Relaxed structures: NiSi on Si(001), with segregated Zr

The contact is strained to fit the semiconductor's face, in one or more orientations, and the learned potential PET-MAD chose the terminations. DFT then relaxed each cell, with the semiconductor's middle held.

A periodic cell with two interfaces (Ni32Si90Zr2), relaxed in r2SCAN:
124
Lattice="7.6929 0 0 0 7.6929 0 -2.5907 2.3797 32.8807" pbc="T T T"
Si 0 1.923 0.68
Si 3.846 1.923 0.68
Si 0 5.77 0.68
Si 3.846 5.77 0.68
Si 1.923 1.923 2.04
Si 5.77 1.923 2.04
Si 1.923 5.77 2.04
Si 5.77 5.77 2.04
Si 1.923 3.846 3.4
Si 5.77 3.846 3.4
Si 1.923 7.693 3.4
Si 5.77 7.693 3.4
Si 0 3.846 4.76
Si 3.846 3.846 4.76
Si 0 7.693 4.76
Si 3.846 7.693 4.76
Si 0.002 1.929 6.075
Si 3.836 1.894 6.133
Si -0.021 5.759 6.14
Si 3.837 5.797 6.146
Si 1.854 1.904 7.5
Si 5.833 1.913 7.479
Si 1.895 5.745 7.517
Si 5.77 5.716 7.558
Zr 3.794 7.693 8.445
Si 2.218 3.822 8.821
Si 5.452 3.786 8.892
Si 6.409 7.678 8.897
Si 1.272 7.655 9.01
Si 0.017 3.368 9.566
Ni 3.778 3.441 10.482
Si 3.557 5.782 10.589
Si 3.04 1.135 10.767
Ni -0.024 7.12 10.794
Ni 5.282 8.472 10.784
Ni 1.42 4.725 10.873
Si -0.342 1.632 11.004
Si -0.863 5.061 11.008
Si 5.319 2.537 12.282
Si 2.283 3.138 12.313
Ni 5.067 4.817 12.337
Ni 1.378 0.976 12.395
Ni -0.09 3.366 12.438
Si 1.618 6.408 12.358
Si 5.991 6.99 12.436
Ni 3.744 7.244 12.412
Ni 1.375 4.763 13.941
Si 2.956 1.17 14.036
Si -0.303 1.737 14.019
Ni 3.806 3.322 14.025
Si -0.938 4.987 13.998
Si 3.546 5.593 14.007
Ni -0.051 7.16 14.03
Ni 5.215 8.629 14.008
Si 5.406 2.524 15.648
Si 2.165 3.147 15.617
Ni -0.101 3.387 15.585
Si 1.571 6.347 15.601
Si 6 6.986 15.629
Ni 3.74 7.227 15.614
Ni 1.332 8.641 15.621
Ni 5.167 4.806 15.657
Si -0.294 1.768 17.218
Ni 3.779 3.344 17.243
Si -0.89 4.999 17.237
Ni -0.055 7.179 17.209
Si 2.945 8.838 17.248
Ni 1.371 4.758 17.252
Si 3.541 5.638 17.264
Ni 5.212 8.598 17.281
Si 5.412 2.557 18.848
Si 2.155 3.125 18.832
Ni 5.162 4.827 18.837
Ni 1.305 8.666 18.843
Ni -0.105 3.358 18.859
Si 1.564 6.394 18.861
Si 6.049 7.001 18.87
Ni 3.735 7.224 18.926
Si -0.883 4.997 20.433
Ni 5.198 8.623 20.431
Ni 3.73 3.32 20.476
Ni 1.365 4.745 20.457
Si 3.492 5.582 20.512
Ni 0.042 7.172 20.533
Si -0.209 1.76 20.59
Si 2.825 8.85 20.558
Si 5.45 2.665 21.868
Si -1.722 6.929 21.861
Ni 3.688 7.264 21.999
Si 2.067 3.163 22.106
Ni -0.175 3.52 22.089
Ni 5.133 4.869 22.08
Si 1.551 6.207 22.283
Ni 1.33 8.548 22.391
Si 5.093 8.621 23.306
Si 3.836 4.341 23.866
Si -1.302 4.316 23.979
Si -0.344 8.209 23.986
Si 2.892 8.173 24.055
Zr 1.314 4.3 24.428
Si -0.664 6.278 25.321
Si -0.727 2.39 25.401
Si 3.251 2.398 25.379
Si 3.211 6.25 25.363
Si 1.269 2.409 26.748
Si 1.268 6.198 26.734
Si 5.127 6.237 26.741
Si 5.103 2.374 26.805
Si 1.256 4.303 28.121
Si 5.102 4.303 28.121
Si 1.256 8.149 28.121
Si 5.102 8.149 28.121
Si -0.668 4.303 29.481
Si 3.179 4.303 29.481
Si -0.668 8.149 29.481
Si 3.179 8.149 29.481
Si -0.668 2.38 30.841
Si 3.179 2.38 30.841
Si -0.668 6.226 30.841
Si 3.179 6.226 30.841
Si 1.256 2.38 32.201
Si 5.102 2.38 32.201
Si 1.256 6.226 32.201
Si 5.102 6.226 32.201

A periodic cell with two interfaces (Ni61Si169Zr2), relaxed in r2SCAN:
232
Lattice="3.8464 7.6929 0 -7.6929 7.6929 0 -0.7769 -3.5422 41.6063" pbc="T T T"
Si 0 1.923 0.68
Si -3.846 5.77 0.68
Si 0 5.77 0.68
Si -3.846 9.616 0.68
Si 0 9.616 0.68
Si -3.846 13.463 0.68
Si -1.923 1.923 2.04
Si -5.77 5.77 2.04
Si -1.923 5.77 2.04
Si 1.923 5.77 2.04
Si -5.77 9.616 2.04
Si -1.923 9.616 2.04
Si -1.923 3.846 3.4
Si 1.923 3.846 3.4
Si -5.77 7.693 3.4
Si -1.923 7.693 3.4
Si 1.923 7.693 3.4
Si -1.923 11.539 3.4
Si 0 0 4.76
Si -3.846 3.846 4.76
Si 0 3.846 4.76
Si -3.846 7.693 4.76
Si 0 7.693 4.76
Si -3.846 11.539 4.76
Si -0.051 1.891 6.1
Si -3.794 5.792 6.096
Si 0.108 5.779 6.121
Si -3.88 9.598 6.138
Si -3.834 13.473 6.135
Si -0.028 9.625 6.151
Si -5.718 5.889 7.422
Si -1.831 5.866 7.406
Si -1.943 1.795 7.511
Si -5.846 9.495 7.454
Si -1.969 9.665 7.529
Si 1.989 5.75 7.602
Si -1.785 3.872 8.596
Si 1.848 3.68 8.787
Si -2.016 11.705 8.779
Si -1.841 7.725 8.879
Si -5.942 7.675 8.957
Si 1.932 7.619 9.12
Si -3.783 3.996 9.73
Si -3.848 7.843 10.052
Si -0.044 3.744 10.184
Ni -0.01 -0.326 10.44
Si -0.092 7.658 10.525
Si -3.32 12.822 10.491
Si -0.837 1.681 10.891
Si -4.869 11.173 10.932
Si -3.223 2.203 11.074
Si -3.216 5.792 11.069
Si -3.163 9.463 11.642
Si -0.995 5.314 11.801
Si 2.38 6.346 11.861
Si -6.261 8.265 12.04
Zr -5.194 3.948 12.184
Ni 1.192 4.479 12.32
Ni -4.081 7.492 12.415
Ni -0.95 8.996 12.412
Ni -1.665 3.034 12.572
Ni -6.928 6.12 12.575
Ni 0.326 6.85 12.837
Ni -0.666 0.617 13.03
Ni -5.118 9.991 12.959
Ni -2.874 5.305 13.231
Si -2.055 7.481 13.636
Si 0.976 9.079 13.649
Si -4.38 12.19 13.597
Si 0.292 2.852 13.664
Si -5.084 6.062 13.848
Si 0.943 5.329 14.536
Si -1.351 10.002 14.519
Si -4.384 8.454 14.573
Si -2.078 3.777 14.685
Si -7.488 6.913 14.678
Ni 1.782 7.521 15.111
Ni -3.608 10.635 15.108
Ni -4.328 4.431 15.172
Ni -1.269 6.002 15.163
Ni -6.63 9.085 15.155
Ni -3.226 2.129 15.824
Ni -0.094 3.693 15.841
Ni 2.928 5.226 15.789
Ni -2.415 8.352 15.794
Ni -5.494 6.828 15.901
Si -0.939 1.466 16.345
Si -2.481 12.253 16.339
Si -3.233 6.112 16.38
Si -0.179 7.631 16.364
Si -5.546 10.719 16.388
Si -3.958 3.681 17.337
Si -0.862 5.214 17.349
Si 2.181 6.752 17.314
Si -3.185 9.851 17.327
Si -6.271 8.327 17.378
Ni -1.708 2.989 17.842
Ni -7.09 6.074 17.85
Ni 1.389 4.55 17.877
Ni -3.983 7.641 17.873
Ni -0.933 9.159 17.875
Ni -0.556 0.687 18.529
Ni -2.839 5.321 18.548
Ni -2.076 11.468 18.539
Ni 0.229 6.856 18.552
Ni -5.152 9.937 18.566
Si -2.805 1.374 19.076
Si 0.265 2.908 19.069
Si -5.106 5.993 19.063
Si -2.03 7.536 19.093
Si -4.333 12.144 19.082
Si -2.082 3.795 20.028
Si -7.48 6.858 20.038
Si 0.989 5.331 20.056
Si -4.392 8.407 20.06
Si -1.311 9.956 20.062
Ni 1.012 1.376 20.58
Ni -4.324 4.482 20.575
Ni -1.266 6.025 20.599
Ni 1.811 7.556 20.576
Ni -3.578 10.621 20.585
Ni -0.139 3.699 21.245
Ni -5.511 6.771 21.248
Ni -3.169 2.181 21.267
Ni 2.962 5.232 21.258
Ni -2.421 8.319 21.283
Si -5.565 10.698 21.749
Si -0.938 1.486 21.826
Si -6.304 4.564 21.763
Si -3.238 6.094 21.803
Si -0.151 7.675 21.786
Si 2.188 6.739 22.748
Si -3.895 3.694 22.782
Si -0.885 5.244 22.773
Si -6.308 8.275 22.763
Si -3.17 9.835 22.776
Ni 1.317 4.503 23.237
Ni -7.098 6.077 23.303
Ni -4.032 7.607 23.276
Ni -0.897 9.182 23.34
Ni -1.621 3.029 23.371
Ni -5.876 3.775 23.876
Ni -5.172 9.912 23.929
Ni -0.59 0.656 24.031
Ni -2.822 5.299 24.043
Ni 0.242 6.92 23.957
Si -4.394 12.117 24.417
Si -5.128 5.957 24.498
Si -2.054 7.544 24.48
Si -2.789 1.465 24.593
Si 0.362 2.779 24.578
Si 0.901 5.346 25.394
Si -4.486 8.372 25.408
Si -7.552 6.736 25.542
Si -1.285 9.899 25.55
Si -1.833 3.894 25.636
Ni -3.425 10.613 25.746
Ni -4.616 4.401 26.041
Ni -1.201 6.148 26.025
Ni -2.053 -0.111 26.099
Ni 0.901 1.127 26.267
Ni 2.765 5.103 26.599
Ni -3.146 2.354 26.749
Ni 0.354 3.597 26.715
Ni -5.459 6.714 26.711
Ni -2.636 8.182 26.675
Si -3.202 5.88 27.065
Si -6.61 4.727 27.151
Si -0.443 8.031 27.233
Si -1.001 1.81 27.256
Zr -4.898 10.049 27.666
Si 1.714 6.45 28.115
Si -2.927 3.935 28.519
Si -6.462 7.789 28.472
Ni -2.594 0.823 28.615
Si 1.026 4.358 28.762
Si -2.628 8.746 28.88
Si -2.721 11.194 29.14
Si -0.732 0.248 29.846
Si -0.986 4.146 29.976
Si -4.618 8.112 30.016
Si -0.601 8.14 29.992
Si -4.583 4.103 30.176
Si -4.752 11.732 30.211
Si -0.785 2.19 31.314
Si -0.836 6.129 31.283
Si -0.79 -1.599 31.357
Si -4.635 6.13 31.35
Si -4.545 2.215 31.538
Si -4.701 9.859 31.575
Si -6.561 6.091 32.728
Si -2.703 6.129 32.724
Si 1.097 6.076 32.685
Si -2.62 2.2 32.811
Si 1.049 2.211 32.821
Si -2.689 9.905 32.811
Si -2.703 0.267 34.126
Si -6.537 4.169 34.114
Si -2.672 4.179 34.094
Si 1.123 4.176 34.107
Si -6.589 7.977 34.146
Si -2.71 7.993 34.156
Si -0.8 0.284 35.504
Si -4.606 4.155 35.468
Si -0.777 4.169 35.488
Si -4.645 7.995 35.491
Si -0.776 7.992 35.491
Si -4.629 11.85 35.467
Si -0.777 -1.619 36.847
Si -4.623 2.228 36.847
Si -0.777 2.228 36.847
Si -4.623 6.074 36.847
Si -0.777 6.074 36.847
Si -4.623 9.92 36.847
Si -2.7 2.228 38.206
Si 1.146 2.227 38.206
Si -6.547 6.074 38.206
Si -2.7 6.074 38.206
Si 1.146 6.074 38.206
Si -2.7 9.92 38.206
Si -2.7 0.304 39.566
Si -6.547 4.151 39.566
Si -2.7 4.151 39.566
Si 1.146 4.151 39.566
Si -6.547 7.997 39.566
Si -2.7 7.997 39.566
Si -0.777 0.304 40.926
Si -4.623 4.151 40.926
Si -0.777 4.151 40.926
Si -4.623 7.997 40.926
Si -0.777 7.997 40.926
Si -4.623 11.844 40.926

A periodic cell with two interfaces (Ni55Si158Zr2), relaxed in r2SCAN:
215
Lattice="3.8464 7.6929 0 -7.6929 7.6929 0 3.8573 1.9385 38.4413" pbc="T T T"
Si 0 1.923 0.68
Si -3.846 5.77 0.68
Si 0 5.77 0.68
Si -3.846 9.616 0.68
Si 0 9.616 0.68
Si -3.846 13.463 0.68
Si -1.923 5.77 2.04
Si 1.923 5.77 2.04
Si -5.77 9.616 2.04
Si -1.923 9.616 2.04
Si 1.923 9.616 2.04
Si -1.923 13.463 2.04
Si -1.923 3.846 3.4
Si 1.923 3.846 3.4
Si -5.77 7.693 3.4
Si -1.923 7.693 3.4
Si 1.923 7.693 3.4
Si -1.923 11.539 3.4
Si 0 3.846 4.76
Si -3.846 7.693 4.76
Si 0 7.693 4.76
Si 3.846 7.693 4.76
Si -3.846 11.539 4.76
Si 0 11.539 4.76
Si 0.013 1.927 6.117
Si -3.82 5.771 6.133
Si -0.024 5.779 6.138
Si -3.832 9.607 6.114
Si 0.035 9.617 6.11
Si -3.867 13.461 6.109
Si -1.888 9.559 7.446
Si -1.928 13.406 7.426
Si 1.9 5.81 7.479
Si -5.755 9.656 7.47
Si 1.944 9.654 7.494
Si -1.922 5.776 7.569
Si -5.862 7.662 8.712
Si 1.887 3.901 8.843
Si -1.916 11.459 8.778
Si -1.904 3.842 8.915
Si -1.931 7.736 8.945
Si 1.86 7.736 8.851
Si -4.03 7.561 10.114
Si 3.814 7.662 10.122
Si -3.82 11.504 10.136
Si -0.044 11.419 10.184
Si 0.009 3.822 10.31
Si 0.061 7.617 10.38
Si -4.756 9.684 11.388
Si -3.302 13.452 11.366
Si 0.616 1.814 11.458
Si -3.676 5.663 11.498
Si 0.694 9.712 11.69
Si 0.457 5.641 11.784
Zr -2.321 8.771 11.84
Ni 3.77 7.528 12.534
Ni -0.897 11.209 12.517
Ni -3.514 11.522 12.486
Ni -1.705 5.795 12.662
Ni -0.063 7.773 12.68
Ni 2.775 10.318 12.663
Ni -1.642 13.864 12.784
Si 2.524 5.425 13.159
Si 1.97 8.419 13.505
Si 1.18 11.652 13.501
Si -3.441 6.951 13.574
Si -4.199 9.828 13.702
Si -1.08 9.319 14.158
Si -2.032 12.2 14.224
Si 0.439 3.045 14.256
Si -0.296 6.109 14.321
Si -2.578 15.36 14.281
Ni 2.95 6.996 15.079
Ni -4.051 11.713 15.122
Ni 1.344 4.909 15.219
Ni -2.412 5.571 15.234
Ni -3.176 8.579 15.25
Ni 2.164 10.183 15.175
Ni -0.249 11.179 15.245
Ni 2.053 1.859 15.329
Ni 0.564 8.06 15.257
Ni -0.998 14.056 15.297
Si 3.807 8.911 16.119
Si -0.726 4.346 16.156
Si -1.483 7.44 16.17
Si -2.346 10.525 16.16
Si -3.107 13.554 16.155
Si 2.322 3.59 16.941
Si 1.572 6.638 16.875
Si -4.619 8.143 16.93
Si 0.768 9.753 16.889
Si 0.026 12.799 16.955
Ni -1.745 5.727 17.809
Ni 3.638 7.255 17.808
Ni -2.529 8.786 17.814
Ni 2.867 10.316 17.782
Ni -3.293 11.878 17.836
Ni 1.409 1.672 17.864
Ni 0.648 4.773 17.905
Ni -0.104 7.854 17.88
Ni -0.897 10.914 17.877
Ni -1.673 13.971 17.887
Si 2.731 5.392 18.808
Si -3.422 6.898 18.83
Si 1.972 8.431 18.787
Si -4.191 9.993 18.804
Si 1.214 11.502 18.809
Si 0.419 3.06 19.52
Si -0.357 6.137 19.545
Si 5.054 7.68 19.536
Si -1.111 9.208 19.535
Si -1.869 12.283 19.558
Ni -3.194 8.612 20.443
Ni 2.104 1.905 20.533
Ni 1.315 4.955 20.535
Ni 2.949 7.087 20.481
Ni 0.555 8.008 20.513
Ni 2.176 10.109 20.47
Ni -0.208 11.077 20.519
Ni -3.955 11.725 20.457
Ni 1.408 13.194 20.481
Ni -0.984 14.172 20.56
Si -0.769 4.283 21.433
Si -1.524 7.419 21.434
Si 3.884 8.962 21.416
Si -2.281 10.493 21.435
Si -3.084 13.62 21.456
Si 2.36 3.615 22.174
Si 1.521 6.69 22.212
Si -4.594 8.219 22.169
Si 0.734 9.668 22.189
Si -0.047 12.741 22.201
Ni -1.788 5.673 23
Ni 0.681 4.756 23.104
Ni 3.611 7.351 23.141
Ni -2.508 8.796 23.1
Ni 5.288 9.443 23.138
Ni 2.853 10.209 23.076
Ni -3.279 11.908 23.068
Ni -0.909 10.827 23.233
Ni -1.675 14.039 23.156
Ni -0.197 7.838 23.262
Si -4.148 9.981 24.026
Si 1.204 11.417 24.044
Si 0.419 14.658 24.025
Si 2.794 5.467 24.22
Si 1.826 8.358 24.17
Si -0.337 5.93 24.721
Si 4.257 10.852 24.807
Si -1.892 12.234 24.8
Si 5.091 7.795 24.878
Si -1.327 9.245 25.193
Ni 1.398 13.222 25.397
Ni 2.209 10.037 25.601
Ni 2.147 1.985 25.69
Ni 3.807 3.918 25.712
Ni -1.044 14.069 25.666
Ni -0.145 11.327 25.835
Ni 3.009 7.348 25.851
Ni 0.394 7.643 25.903
Zr 1.596 4.966 26.606
Si -3.411 9.454 26.589
Si 4.611 5.855 26.697
Si 4.032 9.528 26.875
Si 0.531 9.59 26.997
Si -0.929 5.795 27.059
Si 0.374 13.409 27.3
Si 3.941 3.768 28.021
Si 3.81 7.585 28.188
Si 0.017 7.652 28.263
Si 3.669 11.41 28.278
Si 0.047 15.503 28.268
Si -0.057 11.409 28.361
Si 1.929 3.905 29.466
Si 5.762 7.72 29.535
Si 1.939 7.623 29.615
Si -2.005 11.561 29.614
Si -1.902 7.784 29.65
Si 1.853 11.499 29.718
Si 5.763 9.652 30.871
Si -1.895 13.511 30.933
Si 1.973 5.733 30.97
Si 1.936 9.556 31.006
Si -1.941 9.673 31.014
Si 1.945 13.5 30.967
Si 0.028 5.773 32.317
Si 3.892 5.785 32.323
Si -3.882 9.637 32.313
Si 0.002 9.633 32.34
Si 3.88 9.634 32.313
Si 0.018 13.481 32.319
Si 3.857 3.862 33.682
Si 0.011 7.708 33.682
Si 3.857 7.708 33.682
Si 0.011 11.555 33.682
Si 3.857 11.555 33.682
Si 0.011 15.401 33.682
Si 1.934 3.862 35.041
Si -1.912 7.708 35.041
Si 1.934 7.708 35.041
Si 5.781 7.708 35.041
Si -1.912 11.555 35.041
Si 1.934 11.555 35.041
Si 1.934 5.785 36.401
Si -1.912 9.631 36.401
Si 1.934 9.631 36.401
Si 5.781 9.631 36.401
Si -1.912 13.478 36.401
Si 1.934 13.478 36.401
Si 0.011 5.785 37.761
Si 3.857 5.785 37.761
Si -3.836 9.631 37.761
Si 0.011 9.631 37.761
Si 3.857 9.631 37.761
Si 0.011 13.478 37.761

A periodic cell with two interfaces (Ni70Si190Zr4), relaxed in r2SCAN:
264
Lattice="3.8464 7.6929 0 -11.5393 3.8464 0 3.8775 -3.7198 40.253" pbc="T T T"
Si -3.846 1.923 0.68
Si 0 1.923 0.68
Si -7.693 5.77 0.68
Si -3.846 5.77 0.68
Si 0 5.77 0.68
Si -7.693 9.616 0.68
Si -3.846 9.616 0.68
Si -5.77 1.923 2.04
Si -1.923 1.923 2.04
Si -9.616 5.77 2.04
Si -5.77 5.77 2.04
Si -1.923 5.77 2.04
Si 1.923 5.77 2.04
Si -5.77 9.616 2.04
Si -9.616 3.846 3.4
Si -5.77 3.846 3.4
Si -1.923 3.846 3.4
Si 1.923 3.846 3.4
Si -5.77 7.693 3.4
Si -1.923 7.693 3.4
Si 1.923 7.693 3.4
Si 0 0 4.76
Si -7.693 3.846 4.76
Si -3.846 3.846 4.76
Si 0 3.846 4.76
Si -7.693 7.693 4.76
Si -3.846 7.693 4.76
Si 0 7.693 4.76
Si -3.85 1.921 6.119
Si 0.02 1.921 6.12
Si -7.721 5.764 6.122
Si -3.834 5.778 6.12
Si 0.035 5.772 6.112
Si -7.662 9.615 6.115
Si -3.882 9.607 6.138
Si -1.915 1.885 7.444
Si -5.795 1.909 7.469
Si 1.921 1.898 7.527
Si -5.783 5.775 7.456
Si -1.89 5.782 7.455
Si 1.972 5.753 7.459
Si -5.784 9.606 7.549
Si -1.923 3.829 8.734
Si -5.853 3.865 8.821
Si 1.972 3.858 8.846
Si -1.923 7.706 8.843
Si 1.952 7.66 8.815
Si -9.663 3.823 8.934
Si -5.824 7.635 8.899
Si -3.846 3.981 10.036
Si -0.014 3.864 10.068
Si 0.082 7.695 10.202
Si -3.853 7.788 10.19
Si -0.082 -0.034 10.333
Si -7.751 3.974 10.303
Si -7.731 7.56 10.351
Zr -5.734 2.06 11.063
Zr -5.7 5.63 11.273
Si 0.204 2.008 11.444
Si -0.376 5.732 11.415
Si -6.991 9.545 11.513
Si -4.66 9.594 11.876
Si -8.92 5.599 12.008
Si -2.67 0.664 12.234
Si -3.443 3.724 12.307
Si -3.429 7.223 12.394
Ni -7.571 3.89 12.585
Ni 3.661 3.753 12.693
Si 1.606 4.857 12.663
Ni 2.95 6.784 12.845
Ni -1.52 2.517 12.943
Ni -1.976 5.564 12.99
Ni 1.59 -0.169 13.444
Ni -6.812 1.576 13.467
Ni 1.111 2.807 13.513
Ni -4.415 5.427 13.546
Ni -4.062 1.745 13.623
Si -5.537 3.484 13.56
Ni 0.41 6.502 13.572
Ni -5.326 7.91 13.552
Si -6.62 5.969 13.966
Si -0.27 0.97 14.146
Si 4.337 5.48 14.121
Si -0.735 4.202 14.226
Si -1.543 7.588 14.193
Si -8.178 3.936 14.816
Si 2.785 3.353 14.964
Si 2.134 6.657 15.044
Si -2.376 2.209 15.086
Si -2.849 5.458 15.162
Si -3.874 8.329 15.287
Ni 1.485 1.363 15.618
Ni -4.289 3.486 15.614
Ni 0.918 4.651 15.638
Ni -5.621 9.753 15.636
Ni -5.003 6.387 15.725
Ni 0.217 7.894 15.709
Ni -6.925 2.647 16.234
Ni -7.508 5.732 16.169
Ni 3.412 5.202 16.288
Ni -1.096 0.785 16.352
Ni -1.643 3.989 16.407
Ni -2.259 7.267 16.443
Si 0.826 -0.421 16.942
Si -4.898 1.645 16.928
Si 0.25 2.767 16.942
Si -6.2 7.858 16.919
Si -5.596 4.634 17.003
Si -0.38 6.009 16.964
Si 2.389 1.607 17.766
Si -8.532 2.257 17.796
Si -3.366 3.582 17.824
Si 1.786 4.831 17.835
Si -4.013 6.748 17.828
Si -2.753 0.363 17.853
Ni -0.81 -0.825 18.442
Ni -6.573 1.137 18.434
Ni -1.44 2.358 18.449
Ni 3.692 3.604 18.42
Ni -7.26 4.268 18.444
Ni -2.071 5.573 18.458
Ni 1.753 -0.194 19.114
Ni -4.013 1.754 19.134
Ni 1.134 2.996 19.108
Ni 0.488 6.189 19.128
Ni -5.296 8.127 19.112
Ni -4.651 4.926 19.155
Si 4.313 5.469 19.709
Si -6.584 6.1 19.747
Si -1.455 7.409 19.713
Si -0.167 0.996 19.754
Si -5.941 2.935 19.756
Si -0.813 4.171 19.752
Si -2.346 2.126 20.627
Si 2.806 3.427 20.604
Si -8.137 4.074 20.63
Si -2.964 5.343 20.628
Si 2.152 6.623 20.614
Si -3.626 8.564 20.608
Ni 2.128 -1.792 21.205
Ni -3.638 0.083 21.209
Ni 1.493 1.454 21.243
Ni 0.866 4.572 21.227
Ni -4.902 6.535 21.219
Ni -4.263 3.338 21.254
Ni -1.064 0.757 21.938
Ni 4.066 2.053 21.929
Ni -6.83 2.711 21.908
Ni -1.72 3.936 21.936
Ni 3.44 5.269 21.912
Ni -2.343 7.18 21.91
Si 0.878 -0.392 22.527
Si -4.88 1.489 22.507
Si -5.524 4.723 22.542
Si -0.433 5.935 22.531
Si -6.181 7.917 22.509
Si 0.212 2.787 22.599
Si -2.745 0.266 23.381
Si 2.393 1.69 23.433
Si -8.519 2.3 23.364
Si 1.793 4.843 23.385
Si -4.005 6.761 23.393
Si -3.407 3.495 23.459
Ni -6.576 1.125 23.953
Ni -7.186 4.319 24.036
Ni -2.12 5.484 24.022
Ni -0.772 -0.797 24.073
Ni -1.469 2.351 24.076
Ni 3.718 3.666 24.06
Ni -5.316 8.158 24.647
Ni 1.782 -0.154 24.682
Ni -3.982 1.59 24.698
Ni -4.658 4.963 24.748
Ni 0.486 6.093 24.698
Ni 1.17 3.123 24.755
Si -1.507 7.347 25.219
Si -0.087 1.089 25.329
Si -5.86 2.914 25.286
Si 4.354 5.513 25.348
Si -0.799 4.183 25.385
Si -6.566 6.145 25.357
Si -7.529 1.011 26.051
Si -1.672 -1.023 26.217
Si 3.46 0.118 26.169
Si 2.952 3.45 26.289
Si -3.014 5.453 26.26
Si -2.373 1.736 26.405
Ni -4.136 3.239 26.696
Ni 2.137 -1.718 26.814
Ni -3.697 -0.249 26.772
Ni 1.545 1.514 26.805
Ni -4.942 6.778 26.827
Ni -1.793 3.898 27.422
Ni -2.44 7.477 27.391
Ni -6.751 2.573 27.529
Ni 3.548 5.439 27.536
Ni 4.074 1.862 27.568
Zr 0.883 4.338 27.657
Si -5.487 4.681 27.667
Si -4.686 1.332 27.991
Si -0.436 1.908 27.969
Si 0.74 -0.262 28.147
Si -1.056 6.005 28.197
Si 4.916 3.86 28.466
Si 3.072 0.065 28.687
Zr -2.038 -0.28 28.897
Si -3.523 3.963 28.903
Si -4.185 7.649 28.888
Si 3.896 5.749 29.847
Si -7.636 2.013 29.942
Si 3.933 2.069 29.911
Si -3.842 1.991 30.121
Si 0.06 2.843 30.135
Si 0.058 5.34 30.238
Si -3.809 5.835 30.265
Si 1.942 -1.783 31.309
Si 2.003 2.162 31.294
Si -5.779 2.021 31.428
Si -1.834 2.108 31.391
Si -5.805 5.792 31.445
Si 2.057 5.916 31.406
Si -1.864 5.851 31.538
Si -1.814 0.163 32.748
Si 1.934 0.176 32.658
Si 5.788 3.968 32.707
Si -5.715 0.121 32.804
Si -5.796 3.917 32.819
Si 2.004 3.983 32.779
Si -1.955 3.945 32.868
Si -3.772 0.14 34.117
Si 0.079 0.139 34.121
Si 3.813 0.12 34.121
Si 0.042 3.966 34.127
Si 3.914 3.983 34.141
Si -3.832 7.811 34.114
Si -3.874 3.965 34.174
Si 0.031 -1.797 35.493
Si 3.877 -1.797 35.493
Si -3.815 2.05 35.493
Si 0.031 2.05 35.493
Si 3.877 2.05 35.493
Si -3.815 5.896 35.493
Si 0.031 5.896 35.493
Si 1.954 -1.797 36.853
Si -5.739 2.05 36.853
Si -1.892 2.05 36.853
Si 1.954 2.05 36.853
Si 5.801 2.05 36.853
Si -1.892 5.896 36.853
Si 1.954 5.896 36.853
Si -5.739 0.127 38.213
Si -1.892 0.127 38.213
Si 1.954 0.127 38.213
Si -5.739 3.973 38.213
Si -1.892 3.973 38.213
Si 1.954 3.973 38.213
Si 5.801 3.973 38.213
Si -3.815 0.127 39.573
Si 0.031 0.127 39.573
Si 3.877 0.127 39.573
Si -3.815 3.973 39.573
Si 0.031 3.973 39.573
Si 3.877 3.973 39.573
Si -3.815 7.82 39.573
